Relaxed structures: Fm-3m PtSn2(111) on P42/mnm TaO2(100)

6 cells of PtSn2(111) on 7 of TaO2(100), with [1-21] along [012]; the film is strained by −4.4% and −4.5% in the plane and +6.3% along its normal. The learned potential PET-MAD placed the film on the substrate, for up to three pairs of terminations. DFT then relaxed up to 6 Å on each side of the interface, with the rest of the substrate held and the rest of the film rigid, and the same atoms of each slab alone.

The strained slab of Fm-3m PtSn2(111) alone (24 Pt and 48 Sn atoms), relaxed in r2SCAN+rVV10:
72
Lattice="-5.7068 4.948 0 -8.5602 -9.896 0 0 0 28" pbc="T T F"
Sn -10.153 -6.273 6.971
Sn -7.3 -2.974 6.971
Sn -11.58 -2.149 6.971
Sn -4.447 0.325 6.971
Sn -8.727 1.149 6.971
Sn -5.873 4.448 6.971
Pt -8.234 -7.938 8.226
Pt -5.38 -4.639 8.226
Pt -9.66 -3.814 8.226
Pt -2.527 -1.34 8.226
Pt -6.807 -0.516 8.226
Pt -3.954 2.783 8.226
Sn -7.754 -5.469 9.111
Sn -12.034 -4.644 9.111
Sn -4.901 -2.17 9.111
Sn -9.181 -1.345 9.111
Sn -2.047 1.129 9.111
Sn -6.327 1.953 9.111
Sn -8.222 -7.948 10.986
Sn -5.369 -4.649 10.986
Sn -9.649 -3.825 10.986
Sn -2.515 -1.351 10.986
Sn -6.795 -0.526 10.986
Sn -3.942 2.772 10.986
Pt -7.738 -5.483 12.039
Pt -12.018 -4.658 12.039
Pt -4.885 -2.184 12.039
Pt -9.165 -1.359 12.039
Pt -2.031 1.115 12.039
Pt -6.311 1.939 12.039
Sn -10.117 -6.308 13.069
Sn -7.263 -3.009 13.069
Sn -11.543 -2.184 13.069
Sn -4.41 0.29 13.069
Sn -8.69 1.114 13.069
Sn -5.837 4.413 13.069
Sn -7.738 -5.482 14.918
Sn -12.018 -4.657 14.918
Sn -4.884 -2.183 14.918
Sn -9.164 -1.358 14.918
Sn -2.031 1.116 14.918
Sn -6.311 1.94 14.918
Pt -10.117 -6.308 15.977
Pt -7.263 -3.009 15.977
Pt -11.544 -2.184 15.977
Pt -4.41 0.29 15.977
Pt -8.69 1.114 15.977
Pt -5.837 4.413 15.977
Sn -8.215 -7.958 17.022
Sn -5.362 -4.659 17.022
Sn -9.642 -3.835 17.022
Sn -2.508 -1.361 17.022
Sn -6.789 -0.536 17.022
Sn -3.935 2.763 17.022
Sn -10.116 -6.309 18.886
Sn -7.263 -3.011 18.886
Sn -11.543 -2.186 18.886
Sn -4.409 0.288 18.886
Sn -8.689 1.113 18.886
Sn -5.836 4.411 18.886
Pt -8.213 -7.961 19.799
Pt -5.36 -4.663 19.799
Pt -9.64 -3.838 19.799
Pt -2.507 -1.364 19.799
Pt -6.787 -0.539 19.799
Pt -3.933 2.759 19.799
Sn -7.739 -5.487 20.98
Sn -12.02 -4.662 20.98
Sn -4.886 -2.188 20.98
Sn -9.166 -1.364 20.98
Sn -2.033 1.111 20.98
Sn -6.313 1.935 20.98
